Relaxed point defects in SrTa4O11 (P6322)

Each is one defect in a periodic cell, named by the atoms that it adds and removes. Nearby atoms may have rearranged, and its site needn't be the most stable one. Unless it was free, the lattice is the bulk crystal's, which may come from another functional.

One Sr vacancy (O66Sr5Ta24, charge -2), loosely relaxed in r2SCAN:
95
Lattice="9.3949 5.4242 0 0 10.8483 0 0 0 12.356" pbc="T T T"
Ta 1.089 1.929 0.015
Ta 0.9 5.397 0.019
Ta 7.138 5.424 0
Ta 4.257 7.353 0.019
Ta 1.117 8.891 0.018
Ta 7.393 8.927 0.017
Ta 4.013 10.854 0.021
Ta 7.39 12.793 -0.001
O 9.393 9.038 0.336
O 6.263 3.617 0.436
O 3.133 9.039 0.421
O 1.568 1.98 1.872
O 4.093 3.078 1.913
O 0.631 5.791 1.875
O 6.884 5.762 1.913
O 4.676 7.427 1.908
O 0.963 8.505 1.908
O 7.192 8.498 1.875
O 3.756 11.185 1.91
O 7.811 12.854 1.912
Ta 3.054 1.852 3.086
Sr 6.262 3.615 3.093
Ta 6.337 7.272 3.085
Sr 3.131 9.038 3.08
Ta 9.392 12.569 3.085
O 2.198 3.074 4.297
O 5.639 5.758 4.264
O 1.581 7.426 4.259
O 7.826 7.399 4.295
O 5.301 8.502 4.26
O 2.512 11.185 4.259
O 8.761 11.215 4.295
O 4.716 12.85 4.263
O 8.431 13.931 4.264
O 3.133 9.036 5.738
O 6.262 3.615 5.752
O 9.392 9.035 5.831
O 0.776 1.311 6.179
Ta 1.997 3.503 6.155
O 3.905 4.098 6.182
O 1.585 5.438 6.177
Ta 5.366 5.432 6.153
O 7.87 5.412 6.185
O 3.897 6.767 6.176
Ta 1.997 7.379 6.17
Ta 8.297 7.369 6.153
Ta 5.147 8.902 6.171
O 0.794 9.486 6.173
O 7.02 9.51 6.177
O 4.693 10.842 6.174
Ta 8.503 10.829 6.155
Ta 2.258 10.854 6.171
O 7.013 12.168 6.183
Ta 5.138 12.788 6.15
Ta 8.284 14.336 6.153
O 3.13 1.813 6.606
O 6.269 7.226 6.602
O 9.386 12.649 6.606
O 1.591 3.42 8.092
O 5.651 5.088 8.083
O 2.167 7.772 8.083
O 8.427 7.759 8.092
O 4.714 8.84 8.082
O 2.516 10.506 8.083
O 8.769 10.513 8.093
O 5.292 13.197 8.085
O 7.847 14.259 8.085
Ta 6.263 14.463 9.243
Sr 3.124 1.81 9.264
Sr 0.001 7.222 9.265
Sr 6.271 7.234 9.264
Ta 3.133 9.038 9.284
Ta 9.393 9.038 9.265
O 0.963 2.33 10.436
O 4.683 3.416 10.443
O 0.623 5.089 10.437
O 6.878 5.083 10.444
O 4.102 7.769 10.442
O 1.55 8.83 10.442
O 7.802 8.842 10.437
O 3.741 10.512 10.441
O 7.224 13.191 10.443
O 3.12 1.808 11.921
O 0.005 7.222 11.922
O 6.268 7.242 11.925
O 2.37 6.764 12.344
O 5.49 9.54 12.343
O 1.541 10.83 12.346
Ta 4.255 3.462 12.355
O 2.39 4.106 12.352
O 4.703 5.417 12.352
O 8.617 6.732 12.352
O 7.789 10.865 12.353
O 5.475 12.218 12.351
O 8.61 14.918 12.35

One Ta vacancy (O66Sr6Ta23, charge -5), loosely relaxed in r2SCAN:
95
Lattice="9.3949 5.4242 0 0 10.8483 0 0 0 12.356" pbc="T T T"
Ta 4.174 7.273 0.045
Ta 1.083 9.006 0.047
Ta 4.142 10.827 0.047
O 2.406 6.629 0.093
O 5.6 9.646 0.098
O 1.378 10.865 0.101
O 0.002 3.612 0.388
O 3.135 9.045 0.393
O 6.259 3.62 0.451
O 1.54 1.973 1.941
O 4.112 3.075 1.926
O 0.653 5.77 1.944
O 6.871 5.751 1.926
O 4.638 7.411 1.915
O 0.964 8.548 1.916
O 7.202 8.531 1.946
O 3.795 11.163 1.916
O 7.805 12.872 1.925
Ta 3.049 1.856 3.088
Sr -0.001 3.616 3.087
Sr 6.262 3.617 3.1
Ta 6.347 7.283 3.087
Sr 3.13 9.041 3.075
Ta 9.392 12.558 3.089
O 2.191 3.104 4.232
O 7.855 7.399 4.232
O 2.524 11.174 4.249
O 8.738 11.193 4.23
O 5.605 5.739 4.26
O 1.586 7.446 4.25
O 5.281 8.502 4.251
O 4.756 12.83 4.259
O 8.429 13.976 4.26
O 3.127 9.041 5.724
O 0.003 3.617 5.791
O 6.262 14.46 5.783
O 3.807 4.217 6.075
Ta 5.266 5.407 6.129
O 7.994 5.452 6.08
O 6.97 12.023 6.073
Ta 5.219 12.699 6.128
Ta 8.315 14.449 6.129
O 0.882 1.396 6.198
O 1.47 5.496 6.203
O 3.87 6.841 6.186
Ta 1.925 7.436 6.181
Ta 5.128 8.804 6.181
O 7.038 9.371 6.2
O 0.854 9.505 6.183
O 4.668 10.777 6.186
Ta 2.337 10.894 6.182
Ta 1.97 3.491 6.321
Ta 8.295 7.416 6.324
Ta 8.535 10.809 6.324
O 6.228 7.152 6.563
O 3.219 12.667 6.557
O 9.34 12.727 6.559
O 1.899 3.533 8.088
O 5.61 5.068 8.059
O 8.376 7.45 8.09
O 2.144 7.805 8.099
O 4.698 8.809 8.101
O 2.551 10.515 8.1
O 8.512 10.726 8.092
O 5.331 13.169 8.059
O 7.851 14.307 8.059
Ta 6.262 3.615 9.219
Sr 3.075 1.84 9.267
Sr 0.001 7.172 9.267
Sr 6.316 7.261 9.265
Ta 3.132 9.043 9.312
O 1.021 2.011 10.445
O 4.695 3.382 10.432
O 6.839 5.089 10.433
O 0.864 5.292 10.442
O 7.505 8.954 10.44
O 7.247 13.224 10.43
O 4.063 7.746 10.472
O 1.548 8.88 10.472
O 3.787 10.495 10.473
O 6.175 7.245 11.972
O 0.051 7.303 11.967
O 3.166 12.576 11.977
Ta 1.093 1.97 12.209
Ta 0.859 5.381 12.208
Ta 7.436 8.901 12.21
Ta 4.261 3.378 12.35
O 2.365 3.965 12.332
O 4.721 5.357 12.35
O 8.503 6.828 12.331
O 7.929 10.915 12.331
O 5.529 12.265 12.345
O 8.536 14.922 12.346
Ta 7.051 5.463 12.352
Ta 7.466 12.854 12.35

One Ta vacancy (O66Sr6Ta23, charge -4, atomic moments summing to 0.9 μB), loosely relaxed in r2SCAN:
95
Lattice="9.3949 5.4242 0 0 10.8483 0 0 0 12.356" pbc="T T T"
Ta 4.172 7.273 0.044
Ta 1.087 9.007 0.047
Ta 4.141 10.827 0.045
O 2.405 6.627 0.097
O 5.605 9.648 0.103
O 1.384 10.869 0.102
O 0.001 3.611 0.392
O 6.261 3.62 0.449
O 3.137 9.045 0.393
O 1.538 1.98 1.944
O 4.106 3.076 1.917
O 0.649 5.771 1.945
O 6.87 5.753 1.92
O 4.646 7.414 1.914
O 0.964 8.541 1.915
O 7.208 8.529 1.944
O 3.788 11.168 1.914
O 7.807 12.868 1.919
Ta 3.06 1.849 3.088
Sr 0 3.62 3.088
Sr 6.262 3.616 3.097
Ta 6.336 7.275 3.086
Sr 3.131 9.041 3.079
Ta 9.391 12.566 3.091
O 2.188 3.104 4.231
O 7.857 7.406 4.228
O 8.74 11.193 4.234
O 5.612 5.742 4.261
O 1.582 7.444 4.257
O 5.289 8.502 4.258
O 2.524 11.175 4.255
O 4.749 12.833 4.26
O 8.428 13.968 4.263
O 3.125 9.038 5.727
O 0.001 3.616 5.785
O 6.261 14.46 5.784
O 3.805 4.211 6.073
Ta 5.265 5.405 6.131
O 7.992 5.455 6.076
O 6.969 12.02 6.073
Ta 5.218 12.7 6.129
Ta 8.313 14.45 6.13
O 0.879 1.403 6.202
O 1.467 5.488 6.207
O 3.872 6.839 6.187
Ta 1.927 7.431 6.184
Ta 5.119 8.806 6.186
O 7.046 9.373 6.215
O 0.851 9.504 6.185
O 4.665 10.777 6.187
Ta 2.335 10.888 6.184
Ta 1.969 3.482 6.309
Ta 8.291 7.415 6.311
Ta 8.534 10.811 6.298
O 6.233 7.154 6.569
O 3.212 12.668 6.561
O 9.336 12.721 6.568
O 1.889 3.533 8.088
O 5.608 5.068 8.058
O 8.384 7.463 8.089
O 2.145 7.803 8.099
O 4.699 8.806 8.102
O 2.553 10.513 8.1
O 8.531 10.724 8.087
O 5.33 13.169 8.057
O 7.85 14.31 8.058
Ta 6.262 3.615 9.216
Sr 3.084 1.834 9.264
Sr 0.002 7.184 9.27
Sr 6.311 7.256 9.264
Ta 3.131 9.042 9.315
O 1.016 2.02 10.444
O 4.694 3.381 10.431
O 6.836 5.088 10.434
O 0.849 5.29 10.449
O 7.514 8.957 10.439
O 7.247 13.225 10.429
O 4.064 7.745 10.474
O 1.549 8.879 10.475
O 3.788 10.495 10.475
O 6.181 7.25 11.969
O 0.053 7.3 11.962
O 3.161 12.58 11.969
Ta 1.099 1.972 12.225
Ta 0.858 5.384 12.236
Ta 7.434 8.897 12.22
Ta 4.27 3.381 12.344
O 2.355 3.964 12.32
O 4.72 5.358 12.347
Ta 7.057 5.461 12.348
O 8.509 6.831 12.327
O 7.934 10.909 12.323
O 5.526 12.267 12.345
Ta 7.464 12.857 12.347
O 8.54 14.922 12.344

One interstitial Sr atom (O66Sr7Ta24, charge +2), loosely relaxed in r2SCAN:
97
Lattice="9.3949 5.4242 0 0 10.8483 0 0 0 12.356" pbc="T T T"
O 8.634 6.77 0.012
O 1.548 10.841 0.013
O 5.478 12.181 0
O 8.637 14.97 0.01
O 0.011 3.637 0.438
O 6.244 3.616 0.432
O 3.141 9.016 0.436
O 4.018 3.057 1.89
O 0.643 5.838 1.892
O 4.734 7.369 1.89
O 7.246 8.491 1.906
O 3.733 11.17 1.906
O 7.809 12.876 1.903
O 1.417 1.891 1.966
O 7.05 5.702 1.964
O 0.929 8.674 1.965
Sr 0.002 0 3.044
Sr 0.001 3.738 3.076
Ta 0 7.245 3.071
Ta 6.274 7.222 3.073
Sr 3.237 8.976 3.076
Ta 3.119 12.647 3.074
Sr 6.156 14.399 3.076
O 2.15 3.069 4.246
O 5.662 5.746 4.245
O 7.981 7.307 4.183
O 1.584 7.45 4.245
O 2.341 11.127 4.183
O 8.469 14.104 4.182
O 5.377 8.483 4.258
O 8.751 11.262 4.259
O 4.66 12.79 4.258
O 3.152 9.038 5.713
O 9.384 9.057 5.713
O 6.254 14.438 5.714
O 0.753 1.322 6.146
O 1.585 5.431 6.149
O 7.852 5.414 6.147
O 0.777 9.516 6.145
Ta 2.014 3.499 6.156
O 3.908 4.07 6.151
Ta 5.372 5.416 6.156
O 3.912 6.755 6.154
Ta 2.02 7.364 6.155
Ta 8.283 7.384 6.171
Ta 5.156 8.906 6.18
O 7.047 9.496 6.157
Ta 2.25 10.834 6.174
O 4.707 10.841 6.158
Ta 8.499 10.861 6.178
O 7.028 12.181 6.16
Ta 5.131 12.782 6.179
Ta 8.261 14.337 6.173
O -0.001 7.247 6.572
O 6.28 7.219 6.573
O 3.113 12.643 6.571
O 1.572 3.417 8.061
O 5.654 5.071 8.064
O 2.173 7.78 8.062
O 8.44 7.774 8.067
O 4.732 8.839 8.076
O 2.515 10.496 8.066
O 8.772 10.522 8.074
O 5.289 13.179 8.076
O 7.838 14.267 8.068
Ta 3.144 9.031 9.249
Ta 9.393 9.051 9.247
Sr 0.001 7.249 9.252
Sr 6.279 7.219 9.253
Sr 3.115 12.644 9.253
Ta 6.253 14.454 9.25
O 0.953 2.348 10.436
O 4.668 3.41 10.431
O 0.619 5.099 10.432
O 6.882 5.071 10.439
O 4.102 7.751 10.429
O 1.557 8.847 10.436
O 7.826 8.836 10.443
O 3.74 10.495 10.444
O 7.222 13.2 10.446
O 6.28 7.217 11.931
O 3.12 12.646 11.929
O 9.392 12.679 11.938
Ta 1.117 1.961 12.326
Ta 4.241 3.476 12.323
O 2.346 4.075 12.345
Ta 0.887 5.434 12.323
O 4.675 5.414 12.345
Ta 7.15 5.404 12.328
O 2.355 6.77 12.342
Ta 4.257 7.346 12.322
Ta 1.143 8.903 12.325
Ta 7.386 8.904 12.348
Ta 4.021 10.834 12.35
Ta 7.365 12.769 12.348
O 5.497 9.501 12.351
O 7.815 10.849 12.353

One interstitial Sr atom (O66Sr7Ta24, charge +1, atomic moments summing to 0.8 μB), loosely relaxed in r2SCAN:
97
Lattice="9.3949 5.4242 0 0 10.8483 0 0 0 12.356" pbc="T T T"
O 8.63 6.775 0.01
O 1.552 10.842 0.015
O 7.813 10.853 0.002
O 5.48 12.179 0
O 8.637 14.969 0.009
O 0.01 3.642 0.437
O 6.244 3.616 0.431
O 3.145 9.018 0.436
O 4.021 3.054 1.886
O 0.641 5.836 1.893
O 4.733 7.363 1.89
O 7.243 8.496 1.908
O 3.74 11.166 1.908
O 7.807 12.875 1.904
O 1.418 1.892 1.973
O 7.049 5.696 1.969
O 0.929 8.672 1.969
Sr 0.002 0.003 3.048
Sr 0 3.737 3.076
Ta 0 7.25 3.074
Ta 6.282 7.218 3.073
Sr 3.241 8.974 3.074
Ta 3.112 12.641 3.073
Sr 6.153 14.397 3.075
O 2.151 3.073 4.247
O 5.659 5.74 4.244
O 7.98 7.305 4.174
O 1.588 7.447 4.242
O 2.342 11.123 4.182
O 8.466 14.103 4.177
O 5.371 8.474 4.259
O 8.748 11.261 4.256
O 4.66 12.788 4.261
O 3.154 9.035 5.712
O 9.387 9.06 5.714
O 6.253 14.44 5.712
O 0.756 1.323 6.147
O 1.588 5.433 6.145
O 7.851 5.413 6.145
O 0.779 9.512 6.141
O 7.044 9.5 6.145
Ta 2.015 3.499 6.156
O 3.906 4.074 6.152
Ta 5.375 5.417 6.157
O 3.911 6.751 6.152
Ta 2.022 7.366 6.157
Ta 8.284 7.387 6.174
Ta 5.16 8.91 6.179
Ta 2.251 10.837 6.174
O 4.707 10.838 6.169
Ta 8.502 10.861 6.182
O 7.028 12.179 6.159
Ta 5.134 12.78 6.178
Ta 8.262 14.34 6.175
O 0.001 7.247 6.571
O 6.28 7.218 6.574
O 3.115 12.646 6.571
O 1.576 3.423 8.061
O 5.646 5.074 8.065
O 2.174 7.771 8.061
O 8.439 7.775 8.07
O 4.734 8.826 8.076
O 2.512 10.491 8.071
O 8.765 10.525 8.072
O 5.286 13.18 8.075
O 7.835 14.267 8.07
Ta 3.144 9.033 9.25
Ta -0.001 3.617 9.251
Sr 6.284 7.216 9.254
Sr 3.111 12.642 9.252
Sr 9.394 12.672 9.251
Ta 6.255 14.456 9.252
O 0.948 2.342 10.43
O 4.661 3.403 10.429
O 0.613 5.106 10.433
O 6.878 5.066 10.436
O 4.102 7.745 10.429
O 1.56 8.841 10.434
O 7.818 8.843 10.443
O 3.749 10.495 10.44
O 7.22 13.192 10.443
O 6.278 7.22 11.93
O 3.122 12.647 11.93
O 9.391 12.681 11.936
Ta 1.12 1.969 12.328
Ta 4.241 3.483 12.324
O 2.348 4.082 12.343
Ta 0.89 5.438 12.321
O 4.671 5.415 12.342
Ta 7.157 5.412 12.328
O 2.353 6.772 12.348
Ta 4.259 7.35 12.323
Ta 1.144 8.911 12.325
Ta 7.388 8.906 12.346
Ta 4.02 10.838 12.35
Ta 7.366 12.775 12.348
O 5.498 9.504 12.352

One interstitial Ta atom (O66Sr6Ta25, charge +5), loosely relaxed in r2SCAN:
97
Lattice="9.3949 5.4242 0 0 10.8483 0 0 0 12.356" pbc="T T T"
Ta 7.383 8.932 0.02
O 5.492 9.495 0.032
Ta 4.048 10.825 0.021
O 7.828 10.849 0.041
O 5.469 12.199 0.046
Ta 7.348 12.756 0.02
O 8.683 6.687 0.095
O 1.451 10.841 0.096
O 8.676 15.044 0.085
O 0.04 3.621 0.467
O 6.243 3.647 0.464
O 3.114 8.998 0.465
Ta 0.003 0.004 1.658
O 3.95 3.017 1.883
O 0.644 5.917 1.885
O 4.801 7.332 1.882
O 7.281 8.423 1.886
O 3.653 11.173 1.886
O 7.853 12.943 1.883
O 1.106 1.553 2.062
O 7.504 5.602 2.058
O 0.791 9.12 2.059
Sr 3.216 8.997 3.119
Sr 9.387 9.134 3.118
Sr 6.187 14.408 3.116
Ta 6.299 7.271 3.18
Ta 3.147 12.6 3.18
Ta 9.34 12.668 3.181
O 2.134 3.045 4.218
O 5.691 5.745 4.215
O 1.571 7.476 4.217
O 5.381 8.524 4.242
O 8.711 11.246 4.241
O 4.694 12.766 4.24
O 7.921 7.427 4.261
O 2.474 11.119 4.263
O 8.394 13.993 4.263
O 3.157 9.025 5.739
O 9.389 9.069 5.739
O 6.241 14.439 5.737
O 3.904 4.063 6.138
O 1.588 5.433 6.136
O 3.914 6.745 6.138
O 0.763 1.335 6.195
Ta 2.01 3.496 6.168
Ta 5.376 5.414 6.169
O 7.831 5.421 6.193
Ta 2.026 7.361 6.168
Ta 8.292 7.364 6.18
Ta 5.164 8.922 6.188
O 0.776 9.509 6.195
O 7.039 9.51 6.167
Ta 2.226 10.835 6.182
O 4.719 10.843 6.168
Ta 8.484 10.863 6.188
O 7.02 12.171 6.171
Ta 5.135 12.773 6.187
Ta 8.275 14.357 6.181
O 3.12 1.803 6.592
O 0.005 7.236 6.588
O 6.266 7.223 6.592
O 1.559 3.454 8.085
O 5.627 5.042 8.085
O 2.211 7.771 8.083
O 8.41 7.811 8.084
O 4.78 8.872 8.102
O 2.561 10.502 8.084
O 8.715 10.549 8.102
O 5.295 13.12 8.102
O 7.822 14.226 8.084
Sr 6.282 7.223 9.223
Ta 3.207 9.048 9.197
Ta 9.348 9.098 9.195
Sr 3.118 12.641 9.224
Sr 9.393 12.672 9.223
Ta 6.237 14.39 9.196
O 0.919 2.275 10.393
O 6.962 5.077 10.395
O 1.514 8.91 10.395
O 4.694 3.385 10.468
O 0.586 5.091 10.47
O 4.115 7.785 10.467
O 7.863 8.794 10.505
O 3.686 10.484 10.505
O 7.239 13.249 10.506
O 6.299 7.217 11.947
O 3.111 12.628 11.933
O 9.384 12.693 11.948
Ta 1.179 2.099 12.184
Ta 6.995 5.388 12.188
Ta 1.229 8.779 12.188
Ta 4.249 3.443 12.345
O 2.32 4.025 12.325
Ta 0.862 5.442 12.347
O 4.734 5.411 12.323
O 2.332 6.814 12.321
Ta 4.28 7.363 12.344

One interstitial Ta atom (O66Sr6Ta25, charge +4, atomic moments summing to 0.8 μB), loosely relaxed in r2SCAN:
97
Lattice="9.3949 5.4242 0 0 10.8483 0 0 0 12.356" pbc="T T T"
Ta 7.358 8.925 0.013
O 5.469 9.483 0.025
Ta 3.98 10.82 0.02
O 7.81 10.839 0.036
Ta 7.313 12.72 0.011
O 8.765 15.068 0.012
O 8.725 6.709 0.069
O 1.583 10.836 0.08
O 5.45 12.182 0.053
O 0.026 3.639 0.46
O 6.272 3.65 0.468
O 3.125 8.978 0.48
Ta 9.368 16.256 1.613
O 3.959 3.023 1.889
O 0.642 5.912 1.888
O 4.791 7.33 1.889
O 7.274 8.424 1.882
O 3.681 11.172 1.908
O 7.845 12.939 1.874
O 1.122 1.574 2.013
O 0.778 9.082 2.054
O 7.473 5.648 2.151
Sr 3.214 8.998 3.117
Sr 9.377 9.127 3.11
Sr 6.186 14.405 3.124
Ta 6.305 7.232 3.155
Ta 3.138 12.599 3.173
Ta 9.342 12.686 3.163
O 2.121 3.046 4.215
O 5.658 5.735 4.223
O 1.571 7.474 4.216
O 5.379 8.5 4.249
O 8.719 11.254 4.239
O 4.677 12.777 4.249
O 7.905 7.445 4.273
O 2.465 11.121 4.263
O 8.386 13.983 4.268
O 3.158 9.024 5.738
O 9.383 9.067 5.739
O 6.237 14.445 5.741
O 3.895 4.056 6.141
O 1.571 5.43 6.133
O 3.894 6.727 6.14
O 0.765 1.342 6.193
Ta 1.999 3.485 6.166
Ta 5.359 5.416 6.167
O 7.839 5.421 6.189
Ta 2.021 7.361 6.164
Ta 8.284 7.362 6.177
Ta 5.174 8.933 6.171
O 0.772 9.509 6.191
O 7.041 9.522 6.169
Ta 2.223 10.832 6.183
O 4.721 10.849 6.168
Ta 8.495 10.869 6.185
O 7.026 12.182 6.176
Ta 5.134 12.786 6.206
Ta 8.266 14.355 6.188
O 3.115 1.8 6.593
O 0.005 7.241 6.593
O 6.261 7.223 6.588
O 1.561 3.449 8.082
O 5.623 5.05 8.077
O 2.209 7.766 8.075
O 8.41 7.809 8.085
O 4.783 8.86 8.092
O 2.557 10.5 8.08
O 8.729 10.545 8.097
O 5.294 13.147 8.104
O 7.824 14.24 8.09
Sr 6.285 7.207 9.236
Ta 3.216 9.039 9.193
Ta 9.351 9.088 9.205
Sr 3.126 12.642 9.229
Sr 9.388 12.672 9.224
Ta 6.249 14.434 9.232
O 0.934 2.299 10.4
O 6.925 5.066 10.411
O 1.534 8.888 10.384
O 4.69 3.392 10.474
O 0.586 5.097 10.467
O 4.115 7.774 10.459
O 7.854 8.802 10.495
O 3.707 10.48 10.483
O 7.228 13.219 10.502
O 6.309 7.207 11.942
O 3.132 12.653 11.924
O 9.371 12.689 11.955
Ta 1.202 2.124 12.212
Ta 1.239 8.77 12.184
O 2.315 4.024 12.344
O 4.689 5.413 12.349
Ta 7.068 5.393 12.254
Ta 0.858 5.45 12.347
O 2.329 6.811 12.31
Ta 4.295 7.354 12.343
Ta 4.267 3.468 12.354

O in place of one Sr atom (O67Sr5Ta24, charge +2, atomic moments summing to 1.7 μB), loosely relaxed in r2SCAN:
96
Lattice="9.3949 5.4242 0 0 10.8483 0 0 0 12.356" pbc="T T T"
Ta 1.129 1.983 0.032
O 2.306 3.978 0.005
Ta 1.088 9.005 0.012
Ta 4.219 10.824 0.033
O 1.347 10.892 0.043
Ta 7.471 12.867 0.006
Ta 0.805 5.386 0.069
O 5.704 9.632 0.217
O 6.261 3.63 0.448
O 3.161 9.04 0.356
O 9.37 9.018 0.507
O 1.555 1.926 1.936
O 4.117 3.066 1.909
O 0.703 5.809 1.936
O 6.819 5.785 1.926
O 4.476 7.333 1.909
O 0.981 8.522 1.882
O 3.782 11.191 1.891
O 7.851 12.855 1.908
O 7.243 8.538 2.198
Ta 3.13 1.841 3.081
Ta 5.863 7.001 3.086
Ta 0.027 7.201 3.103
O 8.291 8.398 3.086
Sr 3.082 9.107 3.085
Sr 6.3 14.385 3.094
O 7.89 7.422 3.976
O 2.256 3.126 4.242
O 8.711 11.231 4.248
O 5.467 5.634 4.268
O 1.586 7.451 4.269
O 5.288 8.434 4.25
O 2.532 11.216 4.272
O 4.747 12.849 4.294
O 8.455 13.951 4.288
O 3.135 9.026 5.733
O 9.368 9.03 5.669
O 6.281 3.63 5.819
O 8.038 5.552 5.961
Ta 1.943 3.429 6.113
Ta 8.545 10.832 6.149
Ta 8.361 14.52 6.148
O 0.871 1.472 6.208
O 3.781 4.167 6.218
O 1.479 5.429 6.177
O 3.894 6.818 6.222
Ta 1.951 7.384 6.19
Ta 5.119 8.817 6.207
O 7.087 9.353 6.18
O 0.862 9.547 6.214
O 4.644 10.786 6.187
Ta 2.357 10.886 6.175
O 6.964 11.967 6.152
Ta 5.217 12.708 6.167
Ta 5.227 5.353 6.274
Ta 8.299 7.477 6.309
O 6.286 7.143 6.542
O 3.194 12.687 6.607
O 9.334 12.699 6.579
O 7.867 14.374 8.048
O 1.605 3.439 8.095
O 5.589 5.097 8.121
O 8.467 7.702 8.133
O 2.154 7.805 8.087
O 4.727 8.809 8.09
O 2.562 10.534 8.116
O 8.775 10.487 8.071
O 5.35 13.182 8.082
Sr 0.011 7.255 9.247
Ta 0.122 3.683 9.268
Sr 6.248 7.223 9.265
Ta 3.116 9.079 9.275
Sr 3.16 12.65 9.289
Ta 6.291 14.428 9.259
O 4.707 3.387 10.444
O 0.646 5.091 10.441
O 6.857 5.114 10.446
O 4.077 7.704 10.41
O 7.767 8.909 10.397
O 7.274 13.221 10.42
O 0.941 2.352 10.461
O 1.565 8.889 10.453
O 3.857 10.468 10.485
O 0.059 7.267 11.929
O 3.141 12.581 11.948
O 6.198 7.299 11.998
Ta 7.488 8.877 12.221
Ta 4.247 3.41 12.344
O 4.716 5.377 12.313
Ta 7.069 5.452 12.327
O 2.363 6.605 12.307
O 8.518 6.875 12.348
Ta 4.111 7.256 12.256
O 7.975 10.866 12.329
O 5.556 12.258 12.321
O 8.542 14.906 12.342

O in place of one Sr atom (O67Sr5Ta24, charge -2), loosely relaxed in r2SCAN:
96
Lattice="9.3949 5.4242 0 0 10.8483 0 0 0 12.356" pbc="T T T"
Ta 1.058 1.943 0.027
Ta 4.266 3.442 0.001
O 2.387 4.116 0.023
O 2.378 6.758 0.015
Ta 4.252 7.332 0.022
Ta 1.126 8.908 0.028
O 1.53 10.836 0
O 5.438 12.324 0.002
Ta 7.413 12.884 0
Ta 0.911 5.398 0.056
O 9.347 9.053 0.322
O 3.155 9.05 0.419
O 6.259 3.665 0.46
O 6.886 8.702 1.705
O 1.571 1.988 1.869
O 4.086 3.102 1.924
O 0.628 5.79 1.894
O 6.908 5.815 1.897
O 4.706 7.421 1.893
O 0.974 8.511 1.916
O 3.771 11.193 1.901
O 7.813 12.877 1.926
Ta 3.061 1.849 3.077
Sr 6.264 3.66 3.097
Ta 6.417 7.336 3.053
Sr 3.175 9.027 3.072
Ta 9.388 12.587 3.093
O 8.189 8.068 3.426
O 2.517 11.178 4.247
O 2.185 3.052 4.302
O 5.637 5.789 4.276
O 1.59 7.423 4.253
O 5.378 8.486 4.279
O 8.765 11.216 4.298
O 4.725 12.857 4.26
O 8.433 13.936 4.273
O 8 6.94 4.366
O 3.168 9.014 5.713
O 6.271 3.622 5.758
O 9.368 8.963 5.834
Ta 2.008 3.516 6.149
Ta 5.344 5.443 6.133
Ta 8.513 10.797 6.144
Ta 5.163 12.773 6.14
O 3.884 4.129 6.166
O 1.555 5.433 6.152
O 3.903 6.787 6.204
Ta 1.981 7.402 6.17
Ta 5.171 8.87 6.193
O 0.85 9.416 6.164
O 7.012 9.523 6.217
Ta 2.335 10.829 6.165
O 4.67 10.828 6.167
O 7.021 12.148 6.176
Ta 8.3 14.31 6.169
O 0.822 1.246 6.275
O 7.944 5.376 6.284
Ta 8.388 7.291 6.352
O 6.313 7.206 6.613
O 9.382 12.628 6.618
O 3.154 12.667 6.586
O 1.586 3.424 8.08
O 5.649 5.091 8.077
O 2.16 7.768 8.087
O 4.717 8.838 8.091
O 2.531 10.493 8.071
O 8.787 10.497 8.087
O 5.288 13.195 8.071
O 7.841 14.229 8.09
O 8.474 7.673 8.197
Sr 3.114 1.819 9.242
Ta 6.245 3.623 9.232
Ta 0.034 3.666 9.315
Sr 6.244 7.236 9.285
Ta 3.118 9.036 9.293
Sr 9.385 12.651 9.274
O 0.973 2.354 10.447
O 4.672 3.433 10.431
O 0.66 5.116 10.444
O 6.884 5.089 10.431
O 4.08 7.768 10.442
O 1.536 8.828 10.447
O 7.785 8.904 10.368
O 3.66 10.544 10.422
O 7.216 13.213 10.441
O 3.092 1.83 11.909
O 0.026 7.235 11.938
O 6.26 7.281 11.886
O 5.476 9.687 12.116
O 4.717 5.418 12.331
Ta 7.12 5.462 12.334
O 8.633 6.69 12.325
Ta 7.328 9.058 12.306
Ta 3.995 10.896 12.349
O 7.776 10.952 12.32
O 8.582 14.883 12.35
